Relaxed structures from a DFT study of Sn on Ga's site at the coherent twin boundary on (111) in GaP (F-43m); a rotation twin

They can include metastable forms, forms that only their symmetry keeps from distorting, and reference structures, such as a clean host or a free molecule. Many lattices were held, and may come from another functional. Learned potentials proposed many of the starting structures, and made any amorphous part.

A periodic cell with the fault and a point defect at one site (143 Ga, 144 P and 1 Sn atoms, charge +1), relaxed in r2SCAN:
288
Lattice="11.5961 -6.695 0 0 13.3901 0 0 0 37.8991" pbc="T T T"
P 5.796 -3.344 2.342
P 9.662 -3.344 2.345
P 0 0.003 2.346
P 3.867 0.002 2.344
P 7.731 0.002 2.346
P 9.663 3.348 2.345
P 1.934 3.351 2.344
P 5.8 3.351 2.342
P 0 6.695 2.342
P 3.866 6.697 2.346
P 7.729 6.698 2.345
P 1.933 10.043 2.344
Ga 7.727 -4.459 3.12
Ga 1.934 -1.115 3.12
Ga 5.799 -1.114 3.127
Ga 9.663 -1.113 3.127
Ga 0 2.236 3.12
Ga 3.869 2.236 3.119
Ga 7.731 2.233 3.127
Ga 1.933 5.582 3.127
Ga 5.798 5.581 3.127
Ga 9.662 5.58 3.121
Ga 0 8.925 3.12
Ga 3.866 8.928 3.127
P 7.723 -4.455 5.493
P 1.942 -1.117 5.498
P 5.802 -1.113 5.501
P 9.667 -1.114 5.502
P 0.004 2.24 5.498
P 3.88 2.24 5.493
P 7.735 2.234 5.502
P 1.936 5.58 5.501
P 5.802 5.581 5.501
P 9.661 5.577 5.499
P 0.004 8.915 5.494
P 3.869 8.929 5.501
Ga 9.658 -5.573 6.238
Ga 1.946 1.123 6.238
Ga 0.004 11.149 6.239
Ga 3.876 -2.233 6.289
Ga 7.735 -2.225 6.288
Ga 5.805 1.115 6.288
Ga 9.663 1.116 6.288
Ga 0.004 4.473 6.289
Ga 3.869 4.47 6.288
Ga 7.727 4.461 6.289
Ga 1.942 7.81 6.288
Ga 5.798 7.81 6.288
P 9.565 -5.519 8.623
P 2.043 1.177 8.623
P 0.007 11.037 8.624
P 3.876 -2.232 8.66
P 7.726 -2.221 8.659
P 5.818 1.124 8.659
P 9.668 1.102 8.659
P 0.006 4.469 8.661
P 3.883 4.474 8.659
P 7.733 4.462 8.661
P 1.94 7.797 8.659
P 5.79 7.819 8.659
Ga 5.807 -3.347 9.471
Ga 9.659 -3.295 9.479
Sn 0.006 0 9.466
Ga 3.923 -0.015 9.479
Ga 7.737 0.002 9.468
Ga 5.802 3.348 9.471
Ga 9.63 3.313 9.479
Ga 1.951 3.4 9.479
Ga 0.006 6.698 9.471
Ga 3.871 6.697 9.468
Ga 7.686 6.68 9.48
Ga 1.98 10.008 9.48
P 5.806 -3.347 11.845
P 9.669 -3.339 11.848
P 3.88 -0.003 11.849
P 7.738 0.001 11.843
P 5.804 3.348 11.845
P 9.663 3.342 11.849
P 1.94 3.356 11.849
P 0.007 6.696 11.845
P 3.873 6.696 11.843
P 7.73 6.692 11.849
P 1.947 10.037 11.849
P 0.007 0 11.972
Ga 3.877 -2.234 12.65
Ga 7.732 -2.226 12.647
Ga 5.812 1.119 12.646
Ga 9.669 1.108 12.647
Ga 0.006 4.469 12.65
Ga 3.878 4.469 12.646
Ga 7.732 4.46 12.649
Ga 1.941 7.803 12.647
Ga 5.797 7.815 12.647
Ga 9.628 -5.554 12.668
Ga 1.982 1.14 12.667
Ga 0.006 11.108 12.668
P 9.665 -5.577 15.019
P 3.873 -2.233 15.006
P 7.736 -2.231 15.005
P 1.942 1.118 15.018
P 5.804 1.116 15.004
P 9.669 1.115 15.005
P 0.005 4.466 15.005
P 3.871 4.464 15.004
P 7.733 4.461 15.005
P 1.938 7.81 15.005
P 5.803 7.811 15.005
P 0.005 11.153 15.019
Ga 7.729 -4.46 15.804
Ga 1.944 -1.12 15.801
Ga 5.805 -1.115 15.798
Ga 9.667 -1.116 15.799
Ga 0.005 2.238 15.801
Ga 3.878 2.235 15.804
Ga 7.736 2.229 15.799
Ga 1.939 5.579 15.799
Ga 5.802 5.58 15.799
Ga 9.662 5.575 15.801
Ga 0.005 8.918 15.805
Ga 3.87 8.925 15.799
P 7.732 -4.463 18.161
P 1.935 -1.116 18.16
P 5.801 -1.116 18.157
P 9.666 -1.116 18.158
P 0.002 2.231 18.16
P 3.869 2.232 18.161
P 7.733 2.231 18.158
P 1.935 5.579 18.157
P 5.8 5.579 18.157
P 9.665 5.579 18.16
P 0.003 8.925 18.162
P 3.868 8.926 18.158
Ga 3.869 -0.001 18.95
Ga 7.733 0 18.95
Ga 1.935 3.348 18.95
Ga 3.867 6.694 18.949
Ga 5.798 -3.347 18.95
Ga 9.665 -3.347 18.95
Ga 0.002 0 18.95
Ga 5.801 3.348 18.95
Ga 9.665 3.346 18.95
Ga 0.002 6.693 18.951
Ga 7.731 6.694 18.95
Ga 1.936 10.041 18.95
P 5.797 -3.348 21.31
P 9.663 -3.348 21.31
P 0 -0.001 21.311
P 3.865 -0.001 21.31
P 7.73 -0.001 21.31
P 1.932 3.347 21.31
P 5.798 3.347 21.31
P 9.663 3.347 21.31
P 0 6.694 21.311
P 3.865 6.694 21.31
P 7.73 6.694 21.31
P 1.933 10.042 21.311
Ga 3.865 -2.233 22.101
Ga 7.73 -2.232 22.099
Ga 1.932 1.115 22.1
Ga 5.797 1.115 22.099
Ga 9.663 1.115 22.099
Ga -0.001 4.462 22.101
Ga 3.865 4.463 22.099
Ga 7.73 4.462 22.1
Ga 1.932 7.81 22.099
Ga 5.797 7.81 22.099
Ga 9.662 7.81 22.1
Ga -0.001 11.157 22.1
P 7.727 -2.233 24.462
P 11.592 -2.233 24.463
P 1.929 1.115 24.462
P 5.794 1.115 24.461
P 9.66 1.115 24.462
P 3.862 4.462 24.462
P 7.727 4.462 24.462
P 11.592 4.463 24.462
P 1.929 7.81 24.462
P 5.794 7.81 24.461
P 9.66 7.81 24.462
P 3.862 11.157 24.463
Ga 5.794 -1.116 25.25
Ga 9.659 -1.117 25.25
Ga 3.861 2.231 25.25
Ga 7.727 2.23 25.25
Ga 11.592 2.231 25.25
Ga 1.929 5.578 25.25
Ga 5.794 5.579 25.25
Ga 3.861 8.925 25.25
Ga 7.727 8.926 25.25
Ga 11.592 -4.464 25.251
Ga 9.659 5.578 25.251
Ga 1.929 12.273 25.25
P 11.59 -4.465 27.614
P 5.792 -1.117 27.613
P 9.657 -1.117 27.613
P 3.859 2.23 27.613
P 7.724 2.23 27.613
P 11.59 2.231 27.613
P 1.926 5.578 27.613
P 5.792 5.578 27.613
P 9.657 5.578 27.614
P 3.859 8.925 27.613
P 7.724 8.926 27.613
P 1.926 12.273 27.614
Ga 9.657 -3.349 28.405
Ga 3.859 -0.001 28.405
Ga 7.724 -0.001 28.404
Ga 11.589 -0.001 28.405
Ga 1.926 3.346 28.405
Ga 5.791 3.346 28.405
Ga 9.657 3.346 28.405
Ga 3.859 6.694 28.405
Ga 7.724 6.694 28.405
Ga 11.589 6.694 28.406
Ga 1.926 10.041 28.405
Ga 5.791 10.041 28.405
P 9.657 -3.348 30.783
P 3.859 -0.001 30.783
P 7.724 -0.001 30.782
P 11.59 -0.001 30.783
P 1.926 3.346 30.783
P 5.791 3.346 30.783
P 9.657 3.347 30.783
P 3.859 6.694 30.783
P 7.724 6.694 30.783
P 11.59 6.694 30.783
P 1.926 10.042 30.783
P 5.792 10.041 30.783
Ga 11.59 -4.464 31.57
Ga 5.792 -1.117 31.569
Ga 9.657 -1.117 31.569
Ga 3.859 2.231 31.57
Ga 7.724 2.23 31.569
Ga 11.59 2.231 31.57
Ga 1.926 5.578 31.569
Ga 5.791 5.578 31.569
Ga 9.657 5.578 31.569
Ga 3.859 8.926 31.569
Ga 7.725 8.925 31.57
Ga 1.926 12.273 31.569
P 11.59 -4.463 33.937
P 5.792 -1.116 33.936
P 9.657 -1.115 33.936
P 3.859 2.232 33.937
P 7.724 2.232 33.936
P 11.59 2.232 33.937
P 1.927 5.58 33.936
P 5.792 5.579 33.936
P 9.658 5.58 33.936
P 3.859 8.927 33.936
P 7.725 8.927 33.937
P 1.926 12.274 33.936
Ga 7.725 -2.231 34.719
Ga 11.59 -2.232 34.718
Ga 1.927 1.116 34.719
Ga 5.792 1.115 34.719
Ga 9.657 1.116 34.719
Ga 3.859 4.464 34.719
Ga 7.726 4.464 34.718
Ga 11.59 4.464 34.72
Ga 1.927 7.811 34.719
Ga 5.792 7.81 34.719
Ga 9.658 7.811 34.72
Ga 3.859 11.159 34.718
P 9.66 -5.577 37.091
P 3.861 -2.23 37.088
P 7.728 -2.23 37.09
P 11.593 -2.231 37.088
P 1.93 1.118 37.09
P 5.795 1.117 37.09
P 9.66 1.117 37.09
P 3.862 4.465 37.09
P 7.728 4.465 37.088
P 11.593 4.465 37.091
P 1.93 7.812 37.09
P 5.795 7.812 37.09
Ga 11.594 -6.693 37.87
Ga 5.794 -3.346 37.869
Ga 9.661 -3.345 37.871
Ga 3.863 0.001 37.87
Ga 7.728 0.001 37.872
Ga 11.593 0 37.869
Ga 1.93 3.349 37.87
Ga 5.796 3.349 37.869
Ga 9.66 3.349 37.87
Ga 3.862 6.696 37.872
Ga 7.728 6.696 37.871
Ga 1.93 10.044 37.87

A periodic cell with the fault and a point defect at one site (143 Ga, 144 P and 1 Sn atoms, charge +1), relaxed in r2SCAN:
288
Lattice="11.5961 -6.695 0 0 13.3901 0 0 0 37.8991" pbc="T T T"
P 11.594 -6.693 2.347
P 5.796 -3.345 2.346
P 9.662 -3.345 2.347
P 3.864 0.003 2.347
P 7.729 0.003 2.346
P 11.594 0.002 2.346
P 5.796 3.35 2.347
P 1.931 3.35 2.347
P 9.662 3.35 2.346
P 3.864 6.697 2.346
P 7.729 6.698 2.346
P 1.931 10.045 2.347
Ga 7.729 -4.46 3.127
Ga 1.931 -1.113 3.128
Ga 5.797 -1.113 3.128
Ga 9.661 -1.113 3.127
Ga -0.001 2.234 3.128
Ga 3.863 2.234 3.128
Ga 7.73 2.235 3.127
Ga 11.595 2.233 3.127
Ga 1.932 5.582 3.128
Ga 5.798 5.582 3.127
Ga 9.662 5.581 3.128
Ga 3.864 8.928 3.127
P 7.728 -4.46 5.498
P 1.933 -1.116 5.502
P 5.799 -1.115 5.501
P 9.661 -1.113 5.499
P -0.001 2.233 5.502
P 3.866 2.233 5.502
P 7.733 2.234 5.499
P 1.933 5.581 5.501
P 5.801 5.582 5.499
P 9.663 5.58 5.501
P 0 8.925 5.499
P 3.865 8.925 5.498
Ga 9.659 -5.577 6.276
Ga 7.731 -2.23 6.283
Ga 11.593 -2.228 6.276
Ga 1.933 1.117 6.278
Ga 5.803 1.118 6.276
Ga 9.664 1.117 6.283
Ga 3.869 4.468 6.276
Ga 7.732 4.464 6.284
Ga 1.933 7.812 6.283
Ga 5.798 7.812 6.282
Ga -0.001 11.155 6.276
Ga 3.867 11.155 6.276
P 9.655 -5.574 8.649
P 11.589 -2.224 8.649
P 5.811 1.121 8.649
P 3.876 4.471 8.649
P 0 11.148 8.649
P 3.869 11.148 8.649
P 7.733 -2.231 8.656
P 1.935 1.117 8.663
P 9.665 1.117 8.655
P 7.734 4.464 8.656
P 1.935 7.811 8.656
P 5.8 7.811 8.654
Ga 5.805 -3.35 9.447
Ga 9.664 -3.346 9.446
Ga 3.882 -0.008 9.399
Ga 7.738 -0.001 9.448
Ga 5.803 3.349 9.445
Ga 9.662 3.345 9.448
Ga 1.935 3.365 9.399
Ga 0.001 6.701 9.447
Ga 3.869 6.701 9.448
Ga 7.728 6.694 9.448
Ga 11.584 6.688 9.399
Ga 1.935 10.041 9.446
P 5.813 -3.356 11.832
P 9.662 -3.344 11.831
P 3.973 -0.06 11.796
P 7.748 -0.005 11.832
P 9.656 3.339 11.832
P 5.807 3.351 11.831
P 1.936 3.468 11.796
P 11.496 6.635 11.796
P 0.001 6.709 11.832
P 3.871 6.709 11.832
P 7.721 6.691 11.832
P 1.937 10.037 11.831
Ga 7.731 -2.23 12.638
Ga 11.558 -2.198 12.647
Sn 1.936 1.116 12.632
Ga 5.852 1.135 12.647
Ga 9.667 1.116 12.638
Ga 11.591 4.41 12.647
Ga 3.911 4.497 12.647
Ga 7.738 4.465 12.638
Ga 1.936 7.807 12.638
Ga 5.801 7.811 12.637
Ga 9.617 7.83 12.647
Ga 3.878 11.106 12.647
P 3.875 -2.238 15.004
P 7.736 -2.234 14.999
P 5.81 1.113 15.005
P 9.668 1.115 15
P 0.002 4.47 15.004
P 3.871 4.47 15.004
P 7.733 4.462 14.999
P 11.594 4.457 15.004
P 1.936 7.811 14.999
P 5.802 7.81 15
P 9.66 7.807 15.004
P 1.937 1.115 15.127
Ga 7.728 -4.462 15.801
Ga 11.558 -4.44 15.824
Ga 5.808 -1.12 15.801
Ga 9.66 -1.112 15.801
Ga 7.743 2.234 15.801
Ga 3.912 2.255 15.825
Ga 1.937 5.584 15.8
Ga 5.809 5.584 15.801
Ga 9.661 5.574 15.801
Ga 0.003 8.917 15.801
Ga 3.87 8.917 15.801
Ga 1.937 12.223 15.824
P 11.594 -4.463 18.175
P 5.803 -1.12 18.159
P 9.666 -1.118 18.16
P 3.874 2.232 18.176
P 7.735 2.229 18.16
P 1.936 5.578 18.159
P 5.802 5.577 18.16
P 9.665 5.575 18.159
P 0.003 8.922 18.16
P 3.868 8.923 18.16
P 7.733 8.924 18.16
P 1.936 12.265 18.175
Ga 9.658 -3.346 18.962
Ga 3.873 -0.006 18.957
Ga 7.734 -0.002 18.954
Ga 5.809 3.349 18.962
Ga 9.667 3.343 18.954
Ga 1.935 3.35 18.957
Ga 0.002 6.691 18.954
Ga 3.869 6.692 18.954
Ga 7.733 6.693 18.954
Ga 11.594 6.688 18.957
Ga 1.935 10.03 18.962
Ga 5.8 10.038 18.954
P 9.662 -3.35 21.319
P 3.867 -0.004 21.315
P 7.731 -0.003 21.314
P 1.933 3.345 21.315
P 5.801 3.345 21.319
P 9.664 3.344 21.314
P 0.001 6.691 21.313
P 3.866 6.691 21.314
P 7.732 6.692 21.314
P 1.933 10.037 21.319
P 5.798 10.039 21.313
P 0 13.386 21.315
Ga 7.729 -2.234 22.108
Ga 1.933 1.112 22.105
Ga 5.799 1.112 22.107
Ga 9.664 1.112 22.105
Ga 0 4.461 22.107
Ga 3.866 4.461 22.107
Ga 7.733 4.461 22.108
Ga 1.933 7.805 22.107
Ga 5.798 7.807 22.105
Ga 9.663 7.807 22.107
Ga 0 11.154 22.107
Ga 3.866 11.154 22.107
P 7.728 -2.235 24.468
P 11.594 -2.235 24.467
P 1.931 1.112 24.466
P 5.796 1.112 24.467
P 9.662 1.112 24.466
P 3.864 4.46 24.467
P 7.73 4.46 24.468
P 11.594 4.46 24.467
P 1.931 7.806 24.467
P 5.796 7.807 24.466
P 9.662 7.807 24.467
P 3.864 11.155 24.467
Ga 11.594 -4.466 25.256
Ga 5.796 -1.119 25.257
Ga 9.661 -1.119 25.255
Ga 3.863 2.228 25.256
Ga 7.729 2.228 25.256
Ga 11.594 2.228 25.256
Ga 1.931 5.575 25.257
Ga 5.796 5.576 25.256
Ga 9.662 5.576 25.257
Ga 3.863 8.923 25.256
Ga 7.729 8.923 25.256
Ga 1.931 12.271 25.256
P 11.593 -4.465 27.617
P 5.794 -1.117 27.618
P 9.66 -1.117 27.617
P 3.862 2.23 27.617
P 7.727 2.23 27.617
P 11.592 2.23 27.617
P 1.929 5.577 27.618
P 5.795 5.578 27.617
P 9.66 5.578 27.618
P 3.862 8.925 27.617
P 7.727 8.925 27.617
P 1.929 12.273 27.617
Ga 9.659 -3.349 28.41
Ga 3.861 -0.001 28.41
Ga 7.727 -0.001 28.41
Ga 11.592 -0.001 28.411
Ga 1.929 3.346 28.41
Ga 5.794 3.346 28.41
Ga 9.66 3.346 28.41
Ga 3.862 6.694 28.41
Ga 7.727 6.694 28.41
Ga 11.592 6.694 28.411
Ga 1.929 10.041 28.41
Ga 5.794 10.041 28.411
P 11.592 -6.693 30.787
P 5.794 -3.346 30.787
P 9.66 -3.346 30.786
P 3.862 0.002 30.786
P 7.727 0.002 30.786
P 11.593 0.002 30.787
P 1.929 3.349 30.787
P 5.794 3.349 30.786
P 9.66 3.349 30.786
P 3.862 6.697 30.786
P 7.727 6.697 30.786
P 1.929 10.044 30.786
Ga 7.727 -4.462 31.574
Ga 11.592 -4.461 31.574
Ga 1.929 -1.114 31.574
Ga 5.795 -1.114 31.574
Ga 9.66 -1.114 31.574
Ga 3.862 2.233 31.574
Ga 7.727 2.233 31.574
Ga 11.593 2.234 31.574
Ga 1.929 5.581 31.574
Ga 5.795 5.581 31.574
Ga 9.66 5.581 31.574
Ga 3.862 8.928 31.574
P 7.727 -4.46 33.939
P 11.593 -4.46 33.939
P 1.929 -1.112 33.939
P 5.794 -1.113 33.939
P 9.66 -1.113 33.939
P 3.862 2.235 33.939
P 7.727 2.235 33.939
P 11.593 2.235 33.939
P 1.929 5.582 33.939
P 5.795 5.582 33.939
P 9.66 5.582 33.94
P 3.862 8.93 33.939
Ga 9.66 -5.576 34.723
Ga 3.862 -2.228 34.724
Ga 7.728 -2.228 34.724
Ga 11.593 -2.229 34.723
Ga 1.929 1.119 34.724
Ga 5.795 1.119 34.724
Ga 9.66 1.119 34.723
Ga 3.862 4.467 34.724
Ga 7.727 4.467 34.724
Ga 11.593 4.467 34.723
Ga 1.93 7.814 34.724
Ga 5.795 7.814 34.723
P 9.66 -5.575 37.092
P 3.862 -2.228 37.092
P 7.728 -2.228 37.092
P 11.593 -2.228 37.092
P 1.93 1.119 37.092
P 5.795 1.119 37.092
P 9.66 1.12 37.092
P 3.862 4.467 37.092
P 7.728 4.467 37.092
P 11.593 4.467 37.092
P 1.93 7.815 37.092
P 5.795 7.814 37.092
Ga 11.593 -6.691 37.875
Ga 5.795 -3.344 37.874
Ga 9.661 -3.344 37.875
Ga 3.862 0.004 37.875
Ga 7.728 0.004 37.875
Ga 11.593 0.004 37.874
Ga 1.93 3.351 37.875
Ga 5.795 3.351 37.875
Ga 9.661 3.351 37.875
Ga 3.863 6.698 37.875
Ga 7.728 6.699 37.875
Ga 1.93 10.046 37.876

A periodic cell with the fault and a point defect at one site (143 Ga, 144 P and 1 Sn atoms, charge +1), relaxed in r2SCAN:
288
Lattice="11.5961 -6.695 0 0 13.3901 0 0 0 37.8991" pbc="T T T"
P 5.797 -3.344 2.347
P 9.65 -3.336 2.336
P 3.871 0.001 2.343
P 7.731 0.004 2.347
P 11.595 0.004 2.347
P 1.932 3.359 2.343
P 5.81 3.359 2.336
P 9.663 3.351 2.347
P 3.866 6.699 2.347
P 7.73 6.699 2.347
P 11.589 6.695 2.342
P 1.932 10.032 2.337
Ga 7.727 -4.462 3.133
Ga 11.586 -4.454 3.082
Ga 5.804 -1.115 3.133
Ga 9.663 -1.108 3.133
Ga 3.875 2.242 3.082
Ga 7.734 2.233 3.133
Ga 11.592 2.234 3.133
Ga 1.932 5.591 3.133
Ga 5.797 5.587 3.133
Ga 9.656 5.579 3.133
Ga 3.868 8.929 3.133
Ga 1.932 12.267 3.082
P 7.717 -4.454 5.505
P 11.491 -4.398 5.466
P 5.803 -1.114 5.506
P 9.652 -1.102 5.505
P 7.743 2.242 5.505
P 11.593 2.223 5.505
P 3.969 2.297 5.467
P 1.932 5.591 5.506
P 5.809 5.593 5.505
P 9.658 5.581 5.506
P 3.867 8.918 5.505
P 1.932 12.158 5.467
Ga 7.734 -2.229 6.31
Ga 11.587 -2.175 6.317
Sn 1.932 1.121 6.303
Ga 5.847 1.102 6.318
Ga 9.663 1.121 6.308
Ga 11.555 4.435 6.318
Ga 3.873 4.52 6.318
Ga 7.728 4.467 6.31
Ga 1.932 7.82 6.31
Ga 5.798 7.816 6.308
Ga 9.614 7.798 6.318
Ga 3.906 11.13 6.318
P 9.656 -5.572 8.676
P 7.73 -2.227 8.671
P 11.59 -2.222 8.676
P 5.805 1.123 8.676
P 9.663 1.12 8.67
P 3.871 4.473 8.676
P 7.732 4.468 8.672
P 11.595 4.46 8.676
P 1.933 7.814 8.672
P 5.798 7.815 8.67
P 3.866 11.155 8.676
P 1.933 1.12 8.796
Ga 5.804 -3.349 9.477
Ga 9.658 -3.34 9.479
Ga 3.907 -0.02 9.5
Ga 7.738 0.002 9.477
Ga 11.595 0.012 9.477
Ga 9.657 3.346 9.477
Ga 1.933 3.4 9.5
Ga 5.804 3.355 9.479
Ga 3.867 6.707 9.477
Ga 7.723 6.697 9.478
Ga 11.555 6.675 9.5
Ga 1.933 10.04 9.479
P 5.799 -3.346 11.848
P 9.662 -3.345 11.849
P 7.732 0.002 11.848
P 5.798 3.35 11.849
P 9.662 3.349 11.848
P -0.001 6.699 11.848
P 3.865 6.699 11.848
P 7.729 6.697 11.848
P 1.932 10.044 11.849
P 3.871 -0.001 11.863
P 1.932 3.357 11.863
P 11.589 6.694 11.863
Ga 9.656 -5.575 12.649
Ga 7.729 -2.229 12.645
Ga 11.59 -2.225 12.649
Ga 1.932 1.118 12.644
Ga 5.805 1.12 12.649
Ga 9.663 1.118 12.645
Ga 3.87 4.471 12.649
Ga 7.731 4.466 12.645
Ga 11.594 4.458 12.649
Ga 1.932 7.812 12.645
Ga 5.797 7.813 12.645
Ga 3.866 11.153 12.649
P 9.662 -5.579 15.006
P 7.73 -2.232 15.003
P 11.594 -2.231 15.006
P 1.932 1.115 15.002
P 5.8 1.117 15.006
P 9.663 1.115 15.003
P 3.867 4.464 15.006
P 7.731 4.463 15.003
P 1.932 7.81 15.003
P 5.798 7.811 15.003
P 0 11.157 15.006
P 3.865 11.156 15.006
Ga 7.729 -4.463 15.796
Ga 1.933 -1.117 15.794
Ga 5.798 -1.116 15.795
Ga 9.661 -1.116 15.796
Ga -0.001 2.232 15.794
Ga 3.865 2.231 15.794
Ga 7.732 2.232 15.796
Ga 1.933 5.579 15.795
Ga 5.799 5.58 15.796
Ga 9.662 5.578 15.795
Ga 0 8.925 15.796
Ga 3.865 8.924 15.796
P 5.798 -1.119 18.155
P 9.663 -1.119 18.156
P 0 2.229 18.155
P 3.865 2.229 18.155
P 7.731 2.229 18.156
P 1.933 5.576 18.155
P 5.798 5.577 18.156
P 9.663 5.576 18.155
P 0 8.924 18.156
P 3.865 8.923 18.156
P 7.73 8.924 18.156
P 1.933 12.271 18.155
Ga 9.663 -3.351 18.945
Ga 3.865 -0.003 18.945
Ga 7.73 -0.003 18.945
Ga 1.933 3.345 18.945
Ga 5.798 3.344 18.944
Ga 9.663 3.345 18.945
Ga 0 6.692 18.945
Ga 3.865 6.692 18.945
Ga 7.731 6.692 18.945
Ga 1.932 10.04 18.945
Ga 5.798 10.04 18.945
Ga 0 13.387 18.944
P 9.664 -3.352 21.307
P 3.865 -0.004 21.307
P 7.731 -0.004 21.307
P 1.933 3.343 21.307
P 5.798 3.343 21.307
P 9.664 3.343 21.307
P 0 6.691 21.307
P 3.865 6.69 21.307
P 7.731 6.691 21.307
P 1.933 10.038 21.307
P 5.798 10.038 21.307
P 0 13.386 21.307
Ga 7.731 -2.236 22.095
Ga 1.933 1.111 22.095
Ga 5.798 1.111 22.095
Ga 9.663 1.111 22.095
Ga 0 4.459 22.095
Ga 3.865 4.459 22.095
Ga 7.731 4.459 22.094
Ga 1.933 7.807 22.095
Ga 5.798 7.806 22.095
Ga 9.664 7.806 22.095
Ga 0 11.154 22.095
Ga 3.865 11.154 22.095
P 7.731 -2.237 24.459
P 1.933 1.111 24.459
P 5.798 1.111 24.459
P 9.664 1.111 24.459
P 0.001 4.458 24.459
P 3.866 4.458 24.459
P 7.731 4.458 24.459
P 1.933 7.806 24.459
P 5.798 7.806 24.459
P 9.664 7.806 24.459
P 0 11.154 24.459
P 3.866 11.154 24.459
Ga 5.798 -1.121 25.245
Ga 9.664 -1.121 25.245
Ga 0 2.227 25.245
Ga 3.865 2.227 25.246
Ga 7.731 2.226 25.245
Ga 1.933 5.574 25.245
Ga 5.798 5.574 25.245
Ga 9.663 5.574 25.245
Ga 0 8.922 25.245
Ga 3.866 8.922 25.245
Ga 7.731 8.922 25.245
Ga 1.933 12.269 25.245
P 5.799 -1.12 27.611
P 9.664 -1.12 27.61
P 0.001 2.227 27.611
P 3.866 2.227 27.611
P 7.731 2.227 27.61
P 1.933 5.575 27.611
P 5.798 5.574 27.61
P 9.664 5.575 27.61
P 0.001 8.922 27.61
P 3.866 8.922 27.61
P 7.732 8.922 27.61
P 1.933 12.27 27.611
Ga 9.664 -3.352 28.401
Ga 3.866 -0.005 28.401
Ga 7.731 -0.005 28.4
Ga 1.933 3.343 28.401
Ga 5.798 3.343 28.401
Ga 9.664 3.343 28.4
Ga 0 6.691 28.401
Ga 3.866 6.691 28.4
Ga 7.731 6.69 28.4
Ga 1.933 10.038 28.401
Ga 5.799 10.038 28.401
Ga 0 13.385 28.4
P 9.664 -3.351 30.781
P 3.866 -0.003 30.781
P 7.732 -0.003 30.78
P 1.933 3.344 30.781
P 5.798 3.344 30.781
P 9.664 3.344 30.78
P 0.001 6.692 30.781
P 3.866 6.692 30.78
P 7.731 6.692 30.78
P 1.933 10.04 30.781
P 5.799 10.039 30.781
P 0.001 13.387 30.78
Ga 5.799 -1.118 31.565
Ga 9.664 -1.119 31.566
Ga 0.001 2.229 31.566
Ga 3.866 2.229 31.566
Ga 7.732 2.229 31.565
Ga 1.934 5.576 31.565
Ga 5.799 5.577 31.565
Ga 9.664 5.576 31.564
Ga 0 8.924 31.566
Ga 3.866 8.924 31.566
Ga 7.732 8.924 31.566
Ga 1.933 12.271 31.566
P 7.73 -4.464 33.934
P 1.933 -1.116 33.935
P 5.797 -1.116 33.933
P 9.663 -1.116 33.934
P 0 2.231 33.935
P 3.865 2.231 33.935
P 7.731 2.231 33.934
P 1.933 5.578 33.933
P 5.798 5.579 33.934
P 9.664 5.579 33.933
P 0 8.926 33.934
P 3.866 8.926 33.934
Ga 9.663 -5.58 34.715
Ga 3.866 -2.232 34.715
Ga 7.73 -2.232 34.714
Ga 1.933 1.115 34.716
Ga 5.799 1.115 34.715
Ga 9.663 1.116 34.717
Ga 0 4.463 34.715
Ga 3.866 4.463 34.715
Ga 7.732 4.464 34.714
Ga 1.933 7.809 34.714
Ga 5.798 7.81 34.718
Ga 0 11.157 34.715
P 9.661 -5.577 37.088
P 3.865 -2.231 37.088
P 7.727 -2.227 37.086
P 11.594 -2.229 37.088
P 1.932 1.118 37.089
P 5.799 1.118 37.088
P 9.663 1.118 37.09
P 3.866 4.466 37.088
P 7.734 4.468 37.086
P 1.933 7.809 37.086
P 5.798 7.812 37.09
P -0.001 11.159 37.088
Ga 11.594 -6.694 37.864
Ga 5.797 -3.346 37.872
Ga 9.659 -3.343 37.862
Ga 3.867 0.001 37.864
Ga 7.731 0.002 37.872
Ga 9.663 3.349 37.872
Ga 1.932 3.351 37.864
Ga 5.802 3.352 37.862
Ga -0.001 6.697 37.872
Ga 3.866 6.697 37.872
Ga 7.73 6.697 37.872
Ga 1.932 10.039 37.862
